Relaxed surfaces of MgAl4Te7 (P1)

Miller indices refer to the conventional cell with roughly a = 7.4 Å, b = 6.0 Å, c = 9.4 Å, alpha = 90.0°, beta = 96.7°, gamma = 114.0°. A slab's termination, or an adsorbate's site, needn't be the most stable one. Unless it was free, the lattice is the bulk crystal's, which may come from another functional.

A (01-1) slab (12 Al, 3 Mg and 21 Te atoms), relaxed in r2SCAN with the first 12 atoms held:
36
Lattice="7.4108 0 0 3.6451 10.6744 0 0 0 28.3128" pbc="T T F"
Te 7.463 6.886 12.08
Te 4.799 10.309 12.501
Al 7.302 9.473 12.682
Al 1.263 2.138 13.198
Te 6.133 2.95 13.459
Al 6.156 5.597 13.928
Te 3.626 6.302 13.985
Mg 3.471 9.064 14.651
Te 8.376 10.022 14.881
Te 2.517 2.537 15.517
Al 2.45 5.134 16.007
Te 7.401 6.178 16.233
Te 2.329 4.423 7.042
Te 7.301 7.794 7.615
Te 1.282 0.571 7.988
Al 9.547 6.609 8.293
Al 6.949 10.065 8.823
Al 1.317 2.99 8.949
Te 6.125 3.63 9.001
Mg 5.956 6.343 9.723
Te 3.581 7.612 10.01
Te 8.707 10.625 10.642
Al 4.949 2.582 11.083
Te 2.486 3.582 11.303
Te 4.945 9.466 17
Te 6.101 2.237 17.306
Al 1.153 1.363 17.633
Al 6.199 4.719 18.135
Te 3.642 5.503 18.37
Al 3.755 8.137 18.927
Mg 4.458 0.882 19.036
Te 8.639 8.876 19.086
Te 2.178 1.921 19.865
Te 7.388 4.981 20.402
Al 6.907 7.451 20.357
Te 4.808 8.509 21.252

A (01-1) slab (24 Al, 6 Mg and 42 Te atoms), relaxed in r2SCAN with the first 28 atoms held:
72
Lattice="11.2796 0 0 -4.7898 14.0263 0 0 0 29.0791" pbc="T T F"
Al 1.611 3.149 11.854
Al -0.784 10.162 11.854
Te 1.805 5.813 12.08
Te -0.59 12.827 12.08
Te 6.533 2.175 12.846
Te 4.138 9.189 12.846
Te 8.912 5.803 13.268
Te 6.517 12.816 13.268
Al 8.93 3.165 13.448
Al 6.535 10.178 13.448
Al 0.037 6.509 13.965
Al -2.358 13.522 13.965
Te 2.379 2.163 14.225
Te -0.016 9.176 14.225
Al 4.891 2.996 14.694
Al 2.496 10.01 14.694
Te 4.741 5.618 14.751
Te 2.346 12.631 14.751
Mg 7.305 6.658 15.417
Mg 4.91 13.671 15.417
Te 9.796 2.325 15.647
Te 7.401 9.338 15.647
Te 0.82 5.451 16.283
Te -1.575 12.464 16.283
Al 3.255 6.354 16.774
Al 0.86 13.367 16.774
Te 5.843 2.005 16.999
Te 3.448 9.019 16.999
Te 2.6 6.34 7.762
Te -1.384 9.567 7.813
Te 0.089 13.307 7.785
Te 5.364 9.54 8.219
Te 7.328 2.596 8.393
Te -1.386 5.797 8.664
Al 6.888 0.101 9.042
Al 4.696 7.131 8.968
Te -3.941 12.928 9.039
Al -3.528 10.407 9.19
Al 9.391 3.559 9.619
Al 0.875 6.523 9.67
Al -1.603 13.738 9.717
Te 2.982 2.397 9.768
Te 0.599 9.301 9.761
Mg 3.687 10.474 10.31
Mg 5.503 3.405 10.483
Te 5.961 6.051 10.779
Te 3.472 13.09 10.803
Te 10.465 2.117 11.484
Te 8.106 9.171 11.493
Te 8.252 5.403 17.649
Te 5.722 12.384 17.758
Te 1.627 1.874 18.063
Te -0.768 9.036 18.071
Al -0.703 6.459 18.385
Al -3.16 13.321 18.406
Mg -0.85 3.207 18.628
Al 3.957 2.641 18.89
Al 1.639 9.717 18.882
Te 3.978 5.306 19.097
Te 1.579 12.379 19.157
Al 6.608 5.534 19.715
Al 4.116 13.068 19.735
Mg -2.777 9.889 19.824
Te -0.066 5.175 20.412
Te 9.051 1.605 20.453
Al 6.875 3.066 20.565
Te -2.264 12.397 20.566
Te 6.772 7.965 20.937
Te 2.326 8.411 20.977
Te 4.791 1.722 21.136
Al 4.619 9.472 21.052
Te 4.943 11.836 21.866

A (-111) slab (12 Al, 3 Mg and 21 Te atoms), relaxed in r2SCAN with the first 12 atoms held:
36
Lattice="7.4171 0 0 3.6291 10.6845 0 0 0 28.316" pbc="T T F"
Te 3.54 3.937 12.071
Te 6.34 0.378 12.74
Mg 3.652 1.203 12.741
Al 9.88 8.515 13.276
Te 5.019 7.742 13.54
Al 4.95 5.094 13.926
Te 7.457 4.198 14.064
Al 7.537 1.559 14.804
Te 2.481 0.778 15.127
Te 8.49 8.039 15.453
Al 8.644 5.494 16.037
Te 3.724 4.543 16.245
Te 8.558 6.29 7.149
Te 3.83 2.989 7.816
Te 10.189 10.061 7.98
Mg 8.658 3.882 8.275
Al 9.762 7.68 8.881
Te 4.972 6.922 9.142
Al 5.021 1.006 9.151
Al 4.883 4.367 9.8
Te 6.944 2.85 10.154
Te 2.737 0.075 10.366
Al 6.229 8.219 11.094
Te 8.655 7.165 11.331
Te 6.028 1.321 16.975
Te 4.967 8.457 17.516
Mg 9.703 9.289 17.704
Al 4.96 5.906 18.188
Te 7.523 5.154 18.443
Al 7.317 2.522 18.873
Te 2.431 1.626 19.115
Al 6.501 9.723 19.133
Te 8.528 8.799 20.152
Al 4.195 3.085 20.364
Te 3.662 5.545 20.399
Te 6.327 2.079 21.219

A (010) slab (8 Al, 2 Mg and 14 Te atoms), relaxed in r2SCAN with the first 9 atoms held:
24
Lattice="7.4108 0 0 -1.2635 9.4626 0 0 0 24.5516" pbc="T T F"
Te 4.995 0.749 10.34
Mg 1.064 4.038 10.489
Te 5.97 4.736 11.184
Al 2.502 7.995 11.197
Te -0.04 8.553 11.842
Te 2.555 3.169 12.71
Te 3.756 7.13 13.385
Al 1.247 1.107 13.618
Te 6.129 1.68 14.033
Te 4.883 3.712 7.044
Te 6.158 7.552 7.711
Te 1.149 2.056 8.42
Al 3.715 2.062 8.498
Al 5.016 5.559 8.964
Te 2.433 6.221 9.328
Al -1.203 9.343 9.489
Al 2.436 5.059 14.56
Te -0.101 5.814 14.741
Al 3.713 9.051 15.191
Mg 5.616 3.838 15.652
Te 2.499 0.428 15.93
Al -0.403 7.883 16.17
Te 3.316 4.402 16.843
Te 4.894 8.431 17.426

A (01-2) slab (12 Al, 3 Mg and 21 Te atoms), relaxed in r2SCAN with the first 14 atoms held:
36
Lattice="7.4108 0 0 1.143 14.1486 0 0 0 25.1188" pbc="T T F"
Mg 7.237 1.429 10.535
Te 1.124 12.756 10.872
Al 3.654 12.075 11.063
Te 3.631 9.43 11.544
Al 6.172 8.579 11.582
Te 6.062 5.989 11.799
Al 1.154 5.268 12.259
Te 1.316 2.632 12.594
Te 4.899 13.421 13.023
Al 7.358 12.364 13.174
Te 7.426 9.759 13.617
Te 2.229 6.547 14.13
Mg 4.734 5.569 14.247
Te 4.89 2.747 14.583
Te 6.728 5.445 6.742
Te 3.698 8.437 7.15
Al 5.952 7.549 7.93
Te 1.202 1.897 8.008
Al 0.993 4.444 8.346
Te 4.683 12.605 8.732
Al 3.431 0.964 9.086
Te 7.405 9.266 9.243
Al 2.497 8.277 9.436
Te 2.559 5.664 10.001
Te 4.878 2.663 10.117
Al 7.424 2.032 14.855
Al 3.669 12.627 15.344
Te 1.128 13.519 15.252
Te 3.46 10.035 15.5
Mg 0.949 8.354 16.045
Al 3.276 1.812 16.382
Te 6.021 6.649 16.458
Al 5.549 9.151 16.683
Te 1.18 3.152 16.861
Te 4.937 13.675 17.32
Te 7.428 10.252 17.85

A (100) slab (24 Al, 6 Mg and 42 Te atoms), relaxed in r2SCAN with the first 24 atoms held:
72
Lattice="9.5466 0 0 -0.0302 18.2923 0 0 0 27.8028" pbc="T T F"
Te 9.465 1.47 12.137
Al 4.831 2.886 12.061
Te 9.455 7.567 12.137
Al 4.821 8.984 12.061
Te 9.445 13.665 12.137
Al 4.811 15.081 12.061
Te 2.966 4.637 13.049
Te 2.956 10.734 13.049
Te 2.946 16.832 13.049
Te 5.642 1.321 13.846
Te 5.632 7.419 13.846
Te 5.622 13.516 13.846
Al 1.012 3.107 13.957
Al 1.002 9.205 13.957
Al 0.992 15.302 13.957
Te 8.683 4.722 14.801
Te 8.673 10.82 14.801
Te 8.663 16.917 14.801
Mg 6.666 2.944 15.734
Mg 6.656 9.041 15.734
Mg 6.646 15.139 15.734
Te 2.044 1.507 15.843
Te 2.034 7.604 15.843
Te 2.024 13.702 15.843
Te 6.486 4.78 6.669
Al 8.433 5.783 7.828
Te 7.823 14.012 8.002
Te 8.014 1.376 8.143
Te 7.68 8.168 8.234
Mg 5.738 6.069 9.006
Te 0.876 4.597 9.102
Te 1.014 10.859 9.135
Te 1.067 16.783 9.127
Mg 6.075 0.259 9.571
Mg 6.184 12.652 9.569
Te 3.693 1.627 10.027
Te 3.682 7.699 9.98
Te 3.723 13.83 10.018
Al 8.695 15.289 10.005
Al 8.481 2.908 10.066
Al 8.813 9.371 10.236
Al 1.855 18.246 11.03
Al 1.888 6.149 11.069
Al 1.902 12.249 11.072
Te 6.728 4.53 11.228
Te 6.758 10.622 11.341
Te 6.808 16.645 11.374
Te 4.711 4.799 16.649
Te 4.623 10.765 16.551
Al 0.043 6.143 16.818
Al 0.035 12.129 16.872
Te 4.593 16.952 16.862
Al 0.117 18.193 16.856
Al 2.965 3.137 17.684
Al 2.608 9.444 17.673
Al 2.907 15.057 17.857
Te 7.917 1.502 17.994
Te 7.774 7.614 18.044
Te 7.699 13.71 17.984
Al 5.406 12.558 18.165
Al 5.695 6.185 18.684
Al 5.951 0.046 18.827
Te 1.075 4.632 18.915
Te 0.776 10.72 18.885
Te 1.021 16.642 18.969
Al 3.437 17.506 19.491
Te 3.95 8.196 19.575
Te 3.963 1.752 19.667
Te 3.703 13.518 19.762
Al 3.163 5.809 19.954
Te 5.526 16.888 20.913
Te 5.33 4.925 20.954
